Relaxed structures: R-3m Sr2NI(10-14) on P212121 Ag2SiO3(011)

3 cells of Sr2NI(10-14) on 2 of Ag2SiO3(011), with [20-2-1] along [100]; the film is strained by +1.3% and +1.2% in the plane and −0.4% along its normal. The learned potential PET-MAD placed the film on the substrate, for up to three pairs of terminations. DFT then relaxed up to 6 Å on each side of the interface, with the rest of the substrate held and the rest of the film rigid, and the same atoms of each slab alone.

The interface (64 Ag, 21 I, 21 N, 96 O, 32 Si and 42 Sr atoms), relaxed in r2SCAN+rVV10:
276
Lattice="9.102 0 0 0 12.1664 0 0 0 56" pbc="T T F"
Ag 0.287 8.115 7.048
Ag 4.838 8.115 7.048
Ag 4.371 3.546 7.075
Ag 8.922 3.546 7.075
O 4.254 0.268 7.31
O 8.805 0.268 7.31
O 0.191 6.083 7.412
O 4.742 6.083 7.412
O 0.984 10.034 7.373
O 5.535 10.034 7.373
Ag 2.677 1.463 7.864
Ag 7.228 1.463 7.864
Si 0.278 11.234 8.18
Si 4.829 11.234 8.18
Ag 2.411 8.595 8.561
Ag 6.962 8.595 8.561
O 1.278 2.842 8.688
O 5.829 2.842 8.688
O 3 4.776 8.675
O 7.551 4.776 8.675
Si 4.192 5.878 8.903
Si 8.743 5.878 8.903
O 3.707 10.571 9.236
O 8.258 10.571 9.236
O 1.406 11.855 9.249
O 5.957 11.855 9.249
Si 1.903 4.03 9.613
Si 6.454 4.03 9.613
O 3.62 7.138 9.758
O 8.171 7.138 9.758
O 0.741 5.157 9.911
O 5.292 5.157 9.911
Ag 4.427 1.774 10.079
Ag 8.978 1.774 10.079
Si 2.536 11.179 10.225
Si 7.087 11.179 10.225
Ag 0.465 8.568 10.689
Ag 5.016 8.568 10.689
O 2.537 3.501 10.979
O 7.088 3.501 10.979
O 3.203 0.213 11.101
O 7.754 0.213 11.101
O 1.936 10.04 11.184
O 6.487 10.04 11.184
Ag 2.399 6.651 11.701
Ag 6.95 6.651 11.701
Ag 1.829 1.544 12.134
Ag 6.38 1.544 12.134
Ag 4.105 4.401 12.137
Ag 8.656 4.401 12.137
Ag 0.098 11.482 12.514
Ag 4.649 11.482 12.514
O 4.137 8.018 12.983
O 8.688 8.018 12.983
O 0.928 5.716 13.236
O 5.479 5.716 13.236
O 0.414 2.526 13.399
O 4.965 2.526 13.399
Ag 2.722 9.54 13.48
Ag 7.273 9.54 13.48
Si 0.231 6.968 14.009
Si 4.782 6.968 14.009
Ag 2.177 4.149 14.291
Ag 6.728 4.149 14.291
O 1.348 11.019 14.345
O 5.899 11.019 14.345
O 3.176 0.788 14.352
O 7.727 0.788 14.352
Si 4.32 1.916 14.734
Si 8.871 1.916 14.734
O 1.375 7.709 14.941
O 5.926 7.709 14.941
O 3.651 6.378 15.055
O 8.202 6.378 15.055
Si 2.044 0.004 15.262
Si 6.595 0.004 15.262
O 0.9 1.132 15.644
O 5.451 1.132 15.644
O 3.623 3.067 15.651
O 8.174 3.067 15.651
Ag 4.453 9.937 15.705
Ag 9.004 9.937 15.705
Si 2.507 7.118 15.987
Si 7.058 7.118 15.987
Ag 0.446 4.546 16.517
Ag 4.997 4.546 16.517
O 2.69 11.56 16.597
O 7.241 11.56 16.597
O 3.203 8.37 16.76
O 7.754 8.37 16.76
O 1.861 6.069 17.013
O 6.412 6.069 17.013
Ag 2.374 2.605 17.482
Ag 6.925 2.605 17.482
Ag 4.105 0.376 17.861
Ag 8.656 0.376 17.861
Ag 1.829 9.686 17.859
Ag 6.38 9.686 17.859
Ag 0.098 7.457 18.238
Ag 4.649 7.457 18.238
O 4.137 3.993 18.708
O 8.688 3.993 18.708
O 0.928 1.691 18.96
O 5.479 1.691 18.96
O 0.414 10.668 19.123
O 4.965 10.668 19.123
Ag 2.722 5.515 19.204
Ag 7.273 5.515 19.204
Si 0.231 2.943 19.733
Si 4.782 2.943 19.733
Ag 2.177 0.124 20.015
Ag 6.728 0.124 20.015
O 1.348 6.995 20.07
O 5.899 6.995 20.07
O 3.176 8.93 20.077
O 7.727 8.93 20.077
Si 4.32 10.058 20.458
Si 8.871 10.058 20.458
O 1.375 3.684 20.665
O 5.926 3.684 20.665
O 3.651 2.353 20.779
O 8.202 2.353 20.779
Si 2.044 8.146 20.986
Si 6.595 8.146 20.986
Ag 4.453 5.913 21.429
Ag 9.004 5.913 21.429
O 0.9 9.273 21.368
O 5.451 9.273 21.368
O 3.623 11.209 21.375
O 8.174 11.209 21.375
Si 2.507 3.093 21.711
Si 7.058 3.093 21.711
Ag 0.446 0.521 22.241
Ag 4.997 0.521 22.241
O 2.69 7.536 22.321
O 7.241 7.536 22.321
O 3.203 4.346 22.484
O 7.754 4.346 22.484
O 1.861 2.044 22.737
O 6.412 2.044 22.737
Ag 2.374 10.746 23.206
Ag 6.925 10.746 23.206
Ag 1.829 5.661 23.583
Ag 6.38 5.661 23.583
Ag 4.105 8.518 23.586
Ag 8.656 8.518 23.586
Ag 0.081 3.393 23.954
Ag 4.666 3.505 24.082
O 8.611 0.027 24.537
O 0.127 6.425 24.559
O 0.926 9.879 24.614
O 5.459 9.885 24.692
O 4.643 0.231 24.774
O 4.899 6.633 24.79
Ag 2.87 1.45 24.861
Ag 6.846 1.395 24.981
Si 0.193 11.066 25.457
Ag 6.648 8.26 25.608
O 1.483 3.01 25.717
Ag 2.158 8.355 25.678
Si 4.904 11.078 25.656
O 7.588 4.758 25.831
O 3.172 4.953 25.842
Si 8.715 5.945 25.983
O 5.682 2.977 26.158
Si 4.249 6.151 26.181
O 3.57 10.531 26.433
O 1.321 11.769 26.425
Ag 9.043 1.646 26.509
O 8.249 10.356 26.484
Si 2.019 4.178 26.712
O 8.106 7.174 26.845
Si 6.445 4.209 26.896
O 0.811 5.306 26.927
O 5.938 11.387 26.89
O 3.523 7.326 27.02
O 5.391 5.448 27.128
Ag 4.233 1.848 27.426
Si 2.478 11.198 27.477
Si 7.22 10.779 27.719
Ag 0.354 8.675 27.862
Ag 4.956 8.656 27.998
O 2.476 3.71 28.17
O 2.984 0.3 28.31
O 7.102 3.904 28.336
Ag 7.112 1.756 28.382
O 6.974 9.412 28.54
O 1.978 10.03 28.472
Ag 6.881 6.68 28.693
O 7.802 11.954 28.65
Ag 0.692 2.358 29.003
Ag 0.527 6.085 28.998
Sr 2.119 8.603 30.526
Sr 2.138 0.008 30.582
Sr 2.415 4.18 30.588
I 5.1 2.155 30.7
I 5.053 6.355 30.696
I 4.963 10.393 30.84
Sr 7.814 4.193 31.014
N 0.468 6.368 30.993
Sr 7.9 0.104 31.137
N 0.519 2.223 31.104
Sr 7.812 8.55 31.108
N 0.484 10.318 31.302
Sr 0.304 6.327 33.482
Sr 0.332 2.243 33.557
Sr 0.339 10.351 33.685
I 3.182 0.251 33.809
I 3.201 4.29 33.774
N 7.714 4.284 33.785
I 3.178 8.298 33.77
N 7.684 0.239 33.889
N 7.671 8.315 33.854
Sr 5.997 2.237 34.098
Sr 5.997 6.314 34.1
Sr 5.964 10.368 34.131
Sr 7.643 0.223 36.457
Sr 7.643 4.279 36.457
Sr 7.643 8.334 36.457
I 1.351 2.254 36.774
N 5.909 2.251 36.775
I 1.351 6.309 36.774
N 5.909 6.306 36.775
I 1.351 10.365 36.774
N 5.909 10.362 36.775
Sr 4.167 0.222 37.087
Sr 4.167 4.277 37.087
Sr 4.167 8.333 37.087
Sr 5.839 2.251 39.418
Sr 5.839 6.307 39.418
Sr 5.839 10.362 39.418
N 4.105 0.223 39.736
I 8.649 0.226 39.735
N 4.105 4.279 39.736
I 8.649 4.281 39.735
N 4.105 8.334 39.736
I 8.649 8.337 39.735
Sr 2.363 2.249 40.049
Sr 2.363 6.305 40.049
Sr 2.363 10.36 40.049
Sr 4.035 0.223 42.379
Sr 4.035 4.279 42.379
Sr 4.035 8.334 42.379
N 2.301 2.251 42.697
I 6.845 2.254 42.696
N 2.301 6.306 42.697
I 6.845 6.309 42.696
N 2.301 10.362 42.697
I 6.845 10.365 42.696
Sr 0.559 0.222 43.01
Sr 0.559 4.277 43.01
Sr 0.559 8.333 43.01
Sr 2.219 2.25 45.382
Sr 2.219 6.305 45.382
Sr 2.219 10.361 45.382
N 0.517 0.225 45.633
N 0.517 4.28 45.633
N 0.517 8.336 45.633
I 4.969 0.222 45.671
I 4.969 4.278 45.671
I 4.969 8.333 45.671
Sr 7.844 2.252 45.861
Sr 7.844 6.307 45.861
Sr 7.844 10.363 45.861
Sr 0.36 0.224 48.255
N 7.663 2.252 48.32
Sr 0.36 4.28 48.255
N 7.663 6.307 48.32
Sr 0.36 8.335 48.255
N 7.663 10.363 48.32
Sr 6.133 0.228 48.771
Sr 6.133 4.284 48.771
Sr 6.133 8.339 48.771
I 3.124 2.252 48.93
I 3.124 6.307 48.93
I 3.124 10.363 48.93

The strained slab of R-3m Sr2NI(10-14) alone (21 I, 21 N and 42 Sr atoms), relaxed in r2SCAN+rVV10:
84
Lattice="9.102 0 0 0 12.1664 0 0 0 32" pbc="T T F"
I 5.056 2.247 6.777
I 5.058 6.298 6.778
I 5.054 10.356 6.775
Sr 2.037 0.217 6.966
Sr 2.037 4.272 6.966
Sr 2.038 8.327 6.967
N 0.513 2.243 7.431
N 0.514 6.298 7.431
N 0.512 10.353 7.431
Sr 7.821 0.216 7.491
Sr 7.822 4.273 7.492
Sr 7.821 8.329 7.492
Sr 0.334 2.243 9.879
Sr 0.334 6.299 9.879
Sr 0.333 10.354 9.879
I 3.209 0.217 10.042
I 3.21 4.273 10.042
I 3.21 8.329 10.042
N 7.662 0.218 10.1
N 7.663 4.274 10.099
N 7.663 8.329 10.1
Sr 5.965 2.245 10.361
Sr 5.965 6.301 10.361
Sr 5.965 10.356 10.362
Sr 7.625 0.218 12.724
Sr 7.625 4.273 12.724
Sr 7.625 8.329 12.724
I 1.333 2.248 13.04
N 5.891 2.245 13.042
I 1.333 6.304 13.04
N 5.891 6.301 13.042
I 1.333 10.359 13.04
N 5.891 10.356 13.042
Sr 4.15 0.216 13.354
Sr 4.15 4.271 13.354
Sr 4.15 8.327 13.354
Sr 5.821 2.245 15.685
Sr 5.821 6.301 15.685
Sr 5.821 10.356 15.685
N 4.087 0.218 16.003
I 8.631 0.22 16.001
N 4.087 4.273 16.003
I 8.631 4.276 16.001
N 4.087 8.328 16.003
I 8.631 8.331 16.001
Sr 2.345 2.244 16.315
Sr 2.345 6.299 16.315
Sr 2.345 10.355 16.315
Sr 4.017 0.218 18.646
Sr 4.017 4.273 18.646
Sr 4.017 8.329 18.646
N 2.283 2.245 18.964
I 6.827 2.248 18.962
N 2.283 6.301 18.964
I 6.827 6.304 18.962
N 2.283 10.356 18.964
I 6.827 10.359 18.962
Sr 0.541 0.216 19.276
Sr 0.541 4.271 19.276
Sr 0.541 8.327 19.276
Sr 2.202 2.244 21.648
Sr 2.202 6.3 21.648
Sr 2.202 10.355 21.648
N 0.499 0.219 21.9
I 4.951 0.217 21.937
N 0.499 4.275 21.9
I 4.951 4.272 21.937
N 0.499 8.33 21.9
I 4.951 8.328 21.937
Sr 7.826 2.246 22.127
Sr 7.826 6.302 22.127
Sr 7.826 10.357 22.127
Sr 0.342 0.219 24.521
Sr 0.342 4.274 24.521
Sr 0.342 8.33 24.521
N 7.646 2.246 24.587
N 7.646 6.302 24.587
N 7.646 10.357 24.587
Sr 6.116 0.223 25.038
Sr 6.116 4.278 25.038
Sr 6.116 8.334 25.038
I 3.107 2.246 25.196
I 3.107 6.302 25.196
I 3.107 10.357 25.196

The interface (64 Ag, 21 I, 21 N, 96 O, 32 Si and 42 Sr atoms), relaxed in r2SCAN+rVV10:
276
Lattice="9.102 0 0 0 12.1664 0 0 0 56" pbc="T T F"
Ag 2.48 10.631 6.826
Ag 7.031 10.631 6.826
Ag 2.22 6.231 7.038
Ag 6.771 6.231 7.038
O 0.059 6.269 7.497
O 4.611 6.269 7.497
O 4.108 11.939 7.469
O 8.659 11.939 7.469
O 0.822 9.606 7.768
O 5.373 9.606 7.768
Ag 2.729 1.306 8.084
Ag 7.28 1.306 8.084
Si 0.183 10.886 8.531
Si 4.734 10.886 8.531
O 3.141 4.556 8.748
O 7.692 4.556 8.748
O 1.329 2.659 8.937
O 5.88 2.659 8.937
Ag 2.147 8.26 8.87
Ag 6.699 8.26 8.87
Si 4.229 5.767 8.981
Si 8.78 5.767 8.981
O 1.307 11.644 9.469
O 5.858 11.644 9.469
O 3.595 10.332 9.599
O 8.146 10.332 9.599
Si 1.986 3.905 9.714
Si 6.537 3.905 9.714
O 0.882 5.129 9.896
O 5.433 5.129 9.896
O 3.561 6.944 9.92
O 8.112 6.944 9.92
Ag 4.419 1.723 10.285
Ag 8.97 1.723 10.285
Si 2.433 11.062 10.524
Si 6.984 11.062 10.524
Ag 0.338 8.42 10.985
Ag 4.889 8.42 10.985
O 2.575 3.521 11.162
O 7.126 3.521 11.162
O 3.132 0.151 11.279
O 7.683 0.151 11.279
O 1.778 9.99 11.513
O 6.329 9.99 11.513
Ag 2.325 6.505 11.812
Ag 6.877 6.505 11.812
Ag 1.829 1.544 12.342
Ag 6.38 1.544 12.342
Ag 4.105 4.401 12.344
Ag 8.656 4.401 12.344
Ag 0.098 11.482 12.721
Ag 4.649 11.482 12.721
O 4.137 8.018 13.191
O 8.688 8.018 13.191
O 0.928 5.716 13.443
O 5.479 5.716 13.443
O 0.414 2.526 13.606
O 4.965 2.526 13.606
Ag 2.722 9.54 13.687
Ag 7.273 9.54 13.687
Si 0.231 6.968 14.216
Si 4.782 6.968 14.216
Ag 2.177 4.149 14.498
Ag 6.728 4.149 14.498
O 3.176 0.788 14.559
O 7.727 0.788 14.559
O 1.348 11.019 14.553
O 5.899 11.019 14.553
Si 4.32 1.916 14.941
Si 8.871 1.916 14.941
O 1.375 7.709 15.148
O 5.926 7.709 15.148
O 3.651 6.378 15.262
O 8.202 6.378 15.262
Si 2.044 0.004 15.469
Si 6.595 0.004 15.469
O 0.9 1.132 15.851
O 5.451 1.132 15.851
O 3.623 3.067 15.858
O 8.174 3.067 15.858
Ag 4.453 9.937 15.912
Ag 9.004 9.937 15.912
Si 2.507 7.118 16.194
Si 7.058 7.118 16.194
Ag 0.446 4.546 16.724
Ag 4.997 4.546 16.724
O 2.69 11.56 16.804
O 7.241 11.56 16.804
O 3.203 8.37 16.967
O 7.754 8.37 16.967
O 1.861 6.069 17.22
O 6.412 6.069 17.22
Ag 2.374 2.605 17.689
Ag 6.925 2.605 17.689
Ag 4.105 0.376 18.069
Ag 8.656 0.376 18.069
Ag 1.829 9.686 18.066
Ag 6.38 9.686 18.066
Ag 0.098 7.457 18.445
Ag 4.649 7.457 18.445
O 4.137 3.993 18.915
O 8.688 3.993 18.915
O 0.928 1.691 19.168
O 5.479 1.691 19.168
O 0.414 10.668 19.331
O 4.965 10.668 19.331
Ag 2.722 5.515 19.411
Ag 7.273 5.515 19.411
Si 0.231 2.943 19.94
Si 4.782 2.943 19.94
Ag 2.177 0.124 20.222
Ag 6.728 0.124 20.222
O 1.348 6.995 20.277
O 5.899 6.995 20.277
O 3.176 8.93 20.284
O 7.727 8.93 20.284
Si 4.32 10.058 20.665
Si 8.871 10.058 20.665
O 1.375 3.684 20.872
O 5.926 3.684 20.872
O 3.651 2.353 20.986
O 8.202 2.353 20.986
Si 2.044 8.146 21.194
Si 6.595 8.146 21.194
Ag 4.453 5.913 21.637
Ag 9.004 5.913 21.637
O 0.9 9.273 21.575
O 5.451 9.273 21.575
O 3.623 11.209 21.582
O 8.174 11.209 21.582
Si 2.507 3.093 21.919
Si 7.058 3.093 21.919
Ag 0.446 0.521 22.448
Ag 4.997 0.521 22.448
O 2.69 7.536 22.528
O 7.241 7.536 22.528
O 3.203 4.346 22.691
O 7.754 4.346 22.691
O 1.861 2.044 22.944
O 6.412 2.044 22.944
Ag 2.374 10.746 23.414
Ag 6.925 10.746 23.414
Ag 1.829 5.661 23.79
Ag 6.38 5.661 23.79
Ag 4.105 8.518 23.793
Ag 8.656 8.518 23.793
Ag 0.107 3.455 24.199
Ag 4.609 3.536 24.279
O 4.106 12.013 24.601
O 8.89 12.156 24.672
O 0.979 9.719 24.892
O 5.581 9.774 24.854
Ag 7.216 1.445 25.023
Ag 2.769 1.458 25.052
O 0.418 6.588 25.103
O 5.041 6.743 25.139
Si 0.317 10.996 25.637
Si 4.824 10.993 25.609
O 1.588 3.106 25.945
Ag 2.25 8.126 26.01
O 5.842 2.98 26.07
O 7.813 4.791 26.124
O 3.272 5.061 26.124
Ag 6.743 8.262 26.091
Si 8.891 6.009 26.468
Si 4.404 6.198 26.514
O 5.912 11.815 26.521
O 3.761 10.305 26.645
O 8.19 10.487 26.617
O 1.45 11.589 26.679
Ag 0.174 1.815 26.868
Si 6.608 4.073 27
Si 2.167 4.224 27
Ag 4.261 1.856 27.348
O 5.569 5.338 27.322
O 0.961 5.281 27.377
O 8.173 7.154 27.359
O 3.783 7.287 27.537
Si 7.166 11.449 27.506
Si 2.682 11.045 27.625
O 7.883 0.665 27.937
Ag 0.383 8.669 28.114
O 3.294 0.123 28.42
O 7.071 3.511 28.428
O 2.724 3.592 28.362
O 2.157 9.933 28.703
O 6.821 10.67 28.854
Ag 5.437 8.938 29.002
Ag 0.123 3.456 29.082
Ag 0.221 11.37 29.293
Ag 6.095 1.462 29.36
Ag 5.282 5.357 29.442
Sr 3.022 7.657 29.993
Sr 3.374 3.21 30.659
Sr 3.384 11.413 30.66
I 0.475 1.323 31.033
I 0.378 5.451 31.017
I 0.179 9.209 31.183
N 4.816 9.234 31.159
N 5.098 1.228 31.26
Sr 6.658 11.231 31.334
N 5.021 5.144 31.437
Sr 6.535 7.263 31.542
Sr 6.807 3.33 31.562
Sr 5.038 1.191 33.75
Sr 4.897 9.292 33.741
Sr 4.904 5.264 33.84
I 2.158 11.356 33.942
I 2.155 3.225 33.978
I 2.107 7.297 34.019
N 6.781 3.216 34.129
N 6.662 7.295 34.117
N 6.702 11.312 34.08
Sr 8.451 1.184 34.403
Sr 8.444 5.271 34.409
Sr 8.4 9.308 34.415
Sr 6.759 3.227 36.704
Sr 6.759 7.282 36.704
Sr 6.759 11.338 36.704
I 3.949 1.202 37.02
N 8.493 1.199 37.022
I 3.949 5.257 37.02
N 8.493 5.254 37.022
I 3.949 9.312 37.02
N 8.493 9.31 37.022
Sr 1.133 3.225 37.334
Sr 1.133 7.28 37.334
Sr 1.133 11.336 37.334
Sr 8.563 1.199 39.665
Sr 8.563 5.254 39.665
Sr 8.563 9.31 39.665
N 1.195 3.226 39.983
I 5.753 3.229 39.981
N 1.195 7.282 39.983
I 5.753 7.285 39.981
N 1.195 11.337 39.983
I 5.753 11.34 39.981
Sr 2.937 1.197 40.295
Sr 2.937 5.253 40.295
Sr 2.937 9.308 40.295
Sr 1.265 3.227 42.626
Sr 1.265 7.282 42.626
Sr 1.265 11.338 42.626
N 2.999 1.199 42.944
I 7.557 1.202 42.943
N 2.999 5.254 42.944
I 7.557 5.257 42.943
N 2.999 9.31 42.944
I 7.557 9.312 42.943
Sr 4.741 3.225 43.256
Sr 4.741 7.28 43.256
Sr 4.741 11.336 43.256
Sr 3.08 1.198 45.629
Sr 3.08 5.253 45.629
Sr 3.08 9.309 45.629
I 0.331 3.226 45.918
N 4.783 3.228 45.88
I 0.331 7.281 45.918
N 4.783 7.284 45.88
I 0.331 11.337 45.918
N 4.783 11.339 45.88
Sr 6.558 1.2 46.107
Sr 6.558 5.255 46.107
Sr 6.558 9.311 46.107
Sr 4.94 3.228 48.501
Sr 4.94 7.283 48.501
Sr 4.94 11.339 48.501
N 6.739 1.2 48.567
N 6.739 5.255 48.567
N 6.739 9.311 48.567
Sr 8.269 3.232 49.018
Sr 8.269 7.287 49.018
Sr 8.269 11.343 49.018
I 2.176 1.2 49.176
I 2.176 5.255 49.176
I 2.176 9.311 49.176

The interface (64 Ag, 21 I, 21 N, 96 O, 32 Si and 42 Sr atoms), relaxed in r2SCAN+rVV10:
276
Lattice="9.102 0 0 0 12.1664 0 0 0 56" pbc="T T F"
Ag 2.529 10.782 6.729
Ag 7.08 10.782 6.729
Ag 3.874 8.224 6.916
Ag 8.425 8.224 6.916
O 4.176 12.051 7.356
O 8.727 12.051 7.356
O 0.881 9.734 7.589
O 5.432 9.734 7.589
O 0.366 6.529 7.798
O 4.917 6.529 7.798
Ag 2.805 1.415 7.962
Ag 7.356 1.415 7.962
Si 0.221 10.983 8.426
Si 4.772 10.983 8.426
O 3.14 4.727 8.71
O 7.691 4.727 8.71
O 1.389 2.723 8.797
O 5.939 2.723 8.797
Ag 1.955 7.893 8.816
Ag 6.506 7.893 8.816
Si 4.272 5.831 9.091
Si 8.823 5.831 9.091
O 3.623 10.373 9.438
O 8.174 10.373 9.438
O 1.353 11.684 9.374
O 5.904 11.684 9.374
Si 2.04 3.94 9.63
Si 6.591 3.94 9.63
O 0.867 5.055 9.992
O 5.418 5.055 9.992
O 3.608 6.971 10.087
O 8.159 6.971 10.087
Ag 4.46 1.817 10.197
Ag 9.011 1.817 10.197
Si 2.488 11.086 10.418
Si 7.039 11.086 10.418
O 2.687 3.428 11.026
O 7.238 3.428 11.026
Ag 0.367 8.505 10.97
Ag 4.918 8.505 10.97
O 3.18 0.166 11.192
O 7.731 0.166 11.192
O 1.847 10.011 11.409
O 6.397 10.011 11.409
Ag 2.305 6.508 11.826
Ag 6.856 6.508 11.826
Ag 1.829 1.544 12.29
Ag 6.38 1.544 12.29
Ag 4.105 4.401 12.292
Ag 8.656 4.401 12.292
Ag 0.098 11.482 12.669
Ag 4.649 11.482 12.669
O 4.137 8.018 13.138
O 8.688 8.018 13.138
O 0.928 5.716 13.391
O 5.479 5.716 13.391
O 0.414 2.526 13.554
O 4.965 2.526 13.554
Ag 2.722 9.54 13.634
Ag 7.273 9.54 13.634
Si 0.231 6.968 14.164
Si 4.782 6.968 14.164
Ag 2.177 4.149 14.446
Ag 6.728 4.149 14.446
O 3.176 0.788 14.507
O 7.727 0.788 14.507
O 1.348 11.019 14.5
O 5.899 11.019 14.5
Si 4.32 1.916 14.889
Si 8.871 1.916 14.889
O 1.375 7.709 15.096
O 5.926 7.709 15.096
O 3.651 6.378 15.21
O 8.202 6.378 15.21
Si 2.044 0.004 15.417
Si 6.595 0.004 15.417
O 0.9 1.132 15.799
O 5.451 1.132 15.799
O 3.623 3.067 15.805
O 8.174 3.067 15.805
Ag 4.453 9.937 15.86
Ag 9.004 9.937 15.86
Si 2.507 7.118 16.142
Si 7.058 7.118 16.142
Ag 0.446 4.546 16.671
Ag 4.997 4.546 16.671
O 2.69 11.56 16.752
O 7.241 11.56 16.752
O 3.203 8.37 16.915
O 7.754 8.37 16.915
O 1.861 6.069 17.168
O 6.412 6.069 17.168
Ag 2.374 2.605 17.637
Ag 6.925 2.605 17.637
Ag 4.105 0.376 18.016
Ag 8.656 0.376 18.016
Ag 1.829 9.686 18.014
Ag 6.38 9.686 18.014
Ag 0.098 7.457 18.393
Ag 4.649 7.457 18.393
O 4.137 3.993 18.863
O 8.688 3.993 18.863
O 0.928 1.691 19.115
O 5.479 1.691 19.115
O 0.414 10.668 19.278
O 4.965 10.668 19.278
Ag 2.722 5.515 19.359
Ag 7.273 5.515 19.359
Si 0.231 2.943 19.888
Si 4.782 2.943 19.888
Ag 2.177 0.124 20.17
Ag 6.728 0.124 20.17
O 1.348 6.995 20.225
O 5.899 6.995 20.225
O 3.176 8.93 20.232
O 7.727 8.93 20.232
Si 4.32 10.058 20.613
Si 8.871 10.058 20.613
O 1.375 3.684 20.82
O 5.926 3.684 20.82
O 3.651 2.353 20.934
O 8.202 2.353 20.934
Si 2.044 8.146 21.141
Si 6.595 8.146 21.141
O 0.9 9.273 21.523
O 5.451 9.273 21.523
O 3.623 11.209 21.53
O 8.174 11.209 21.53
Ag 4.453 5.913 21.584
Ag 9.004 5.913 21.584
Si 2.507 3.093 21.866
Si 7.058 3.093 21.866
Ag 0.446 0.521 22.396
Ag 4.997 0.521 22.396
O 2.69 7.536 22.476
O 7.241 7.536 22.476
O 3.203 4.346 22.639
O 7.754 4.346 22.639
O 1.861 2.044 22.892
O 6.412 2.044 22.892
Ag 2.374 10.746 23.361
Ag 6.925 10.746 23.361
Ag 1.829 5.661 23.738
Ag 6.38 5.661 23.738
Ag 4.105 8.518 23.741
Ag 8.656 8.518 23.741
Ag 4.63 3.496 24.172
Ag 0.147 3.517 24.356
O 4.194 0.119 24.647
O 8.56 0.111 24.577
O 5.494 9.851 24.744
O 0.818 9.961 24.784
O 4.918 6.616 24.943
O 0.37 6.594 24.974
Ag 2.497 1.689 25.067
Ag 7.25 1.656 25.16
Si 4.768 11.074 25.52
Si 0.152 11.219 25.56
Ag 2.069 8.241 25.768
Ag 6.717 8.311 25.827
O 5.908 3.13 26.049
O 7.765 4.922 26.095
O 3.149 4.974 26.059
Si 4.281 6.152 26.348
Si 8.853 6.141 26.398
O 3.546 10.38 26.381
O 1.384 11.949 26.387
O 1.41 3.055 26.563
O 5.832 11.661 26.63
O 8.239 10.687 26.73
Ag 4.583 1.683 26.884
Si 6.542 4.308 27.012
Si 2.082 4.419 27.197
O 3.569 7.349 27.161
O 8.108 7.336 27.184
O 5.436 5.467 27.297
Si 2.511 11.209 27.334
O 0.893 5.519 27.378
Ag 8.668 2.213 27.62
Si 7.002 11.196 27.682
O 3.345 0.273 28.014
Ag 4.947 8.676 28.042
Ag 0.46 8.669 28.093
O 7.034 3.765 28.442
O 1.882 10.258 28.452
O 7.392 0.344 28.555
O 2.824 4.215 28.613
O 6.575 9.953 28.62
Ag 2.199 2.017 28.895
Ag 0.458 12.088 29.093
Ag 4.887 2.781 29.319
Ag 4.383 11.305 29.589
Sr 6.686 5.061 30.578
I 0.475 6.919 30.761
Sr 6.686 0.783 30.947
Sr 6.61 8.925 30.853
I 0.443 2.754 30.951
Sr 3.259 4.962 30.997
N 5.01 6.916 31.325
N 4.949 2.792 31.425
Sr 3.231 8.863 31.496
I 0.425 10.798 31.473
N 4.979 10.922 31.538
Sr 3.173 0.831 31.786
Sr 4.859 6.815 33.826
Sr 4.867 2.978 33.873
I 7.756 4.85 33.938
Sr 4.888 10.874 33.968
I 7.689 8.848 34.144
I 7.688 0.835 34.157
N 3.122 8.899 34.183
N 3.11 0.812 34.253
N 3.113 4.856 34.266
Sr 1.429 6.864 34.438
Sr 1.416 2.865 34.501
Sr 1.409 10.921 34.565
Sr 3.08 0.8 36.813
Sr 3.08 4.855 36.813
Sr 3.08 8.911 36.813
N 1.347 2.827 37.131
I 5.891 2.83 37.13
N 1.347 6.883 37.131
I 5.891 6.886 37.13
N 1.347 10.938 37.131
I 5.891 10.941 37.13
Sr 8.707 0.798 37.444
Sr 8.707 4.854 37.444
Sr 8.707 8.909 37.444
Sr 1.276 2.828 39.774
Sr 1.276 6.883 39.774
Sr 1.276 10.938 39.774
I 4.087 0.802 40.091
N 8.645 0.8 40.092
I 4.087 4.858 40.091
N 8.645 4.855 40.092
I 4.087 8.913 40.091
N 8.645 8.911 40.092
Sr 6.903 2.826 40.405
Sr 6.903 6.881 40.405
Sr 6.903 10.937 40.405
Sr 8.574 0.8 42.736
Sr 8.574 4.855 42.736
Sr 8.574 8.911 42.736
I 2.282 2.83 43.052
N 6.84 2.827 43.053
I 2.282 6.886 43.052
N 6.84 6.883 43.053
I 2.282 10.941 43.052
N 6.84 10.938 43.053
Sr 5.098 0.798 43.366
Sr 5.098 4.854 43.366
Sr 5.098 8.909 43.366
Sr 6.759 2.826 45.738
Sr 6.759 6.882 45.738
Sr 6.759 10.937 45.738
I 0.406 0.799 46.027
N 5.056 0.801 45.989
I 0.406 4.854 46.027
N 5.056 4.857 45.989
I 0.406 8.91 46.027
N 5.056 8.912 45.989
Sr 3.281 2.829 46.217
Sr 3.281 6.884 46.217
Sr 3.281 10.939 46.217
Sr 4.899 0.801 48.611
Sr 4.899 4.856 48.611
Sr 4.899 8.912 48.611
N 3.101 2.828 48.676
N 3.101 6.884 48.676
N 3.101 10.939 48.676
Sr 1.571 0.805 49.127
Sr 1.571 4.86 49.127
Sr 1.571 8.916 49.127
I 7.664 2.828 49.286
I 7.664 6.884 49.286
I 7.664 10.939 49.286
